Computed properties of K4Pb2BiSb3 (Cm)

K4Pb2BiSb3 was derived from Cs2SnSb2 (Ibam; itself a constructed crystal) by replacing Sn by Pb, then replacing Cs by K, then replacing 25% of the Sb by Bi in an ordered pattern.

Method
Our DFT code relaxed the cell in r2SCAN, with our DFT code's soft PAW datasets, plane waves to 500 eV, Gaussian smearing of 0.1 eV. A copy was also relaxed with the hybrid HSE06 (our DFT code) and PBEsol (our DFT code).

Computing times, on virtual CPUs of a shared AMD EPYC server
Method | k-points | One run
r2SCAN (our DFT code) | 6×6×6 | 2.6 min on 2 CPUs
PBEsol (our DFT code) | 6×6×6 | 2.9 min on 1 CPU
HSE06 (our DFT code) | 6×6×6 | 95 s on 16 CPUs
One run is the wall time to compute the 10-atom cell from scratch, at fixed geometry with those k-points, plus any analysis of its bands, orbitals and charges, which differs between methods.

Spin-orbit coupling is left out of the properties listed below, though the crystal holds Bi, Pb and Sb. The density of states is a broadened average over interpolated bands, and can be 20% or more from the value at the Fermi level itself.

Structure
data_K4Pb2BiSb3
_symmetry_space_group_name_H-M 'Cm'
_symmetry_Int_Tables_number 8
_cell_length_a 16.358
_cell_length_b 7.686
_cell_length_c 7.595
_cell_angle_alpha 90
_cell_angle_beta 117.22
_cell_angle_gamma 90
loop_
_atom_site_label
_atom_site_fract_x
_atom_site_fract_y
_atom_site_fract_z
Pb1 0.0009 0.2494 0.0012
Bi1 0.3805 0 0.081
Sb1 0.6158 0 0.9224
Sb2 0.1174 0 0.3036
Sb3 0.8869 0 0.693
K1 0.1319 0 0.7963
K2 0.8628 0 0.1908
K3 0.3633 0 0.5455
K4 0.6396 0 0.4651

Properties
Property | r2SCAN | HSE06 | PBEsol
Band gap (eV) | 0.11 | 0.49 | 0.00
Formation energy (eV/atom) | −0.354 | −0.282 | −0.195
Volume per atom (Å³) | 42.45 | 42.84 | 41.09
Density of states within 0.4 eV of E_F (states/eV per atom) | n/a | n/a | 0.50

VdW-DF2 in the program VASP disagrees on the density of states within 0.4 eV of E_F, giving 0.76 states/eV per atom.

Stability
At 0 K, r2SCAN finds no imaginary vibration at the zone centre.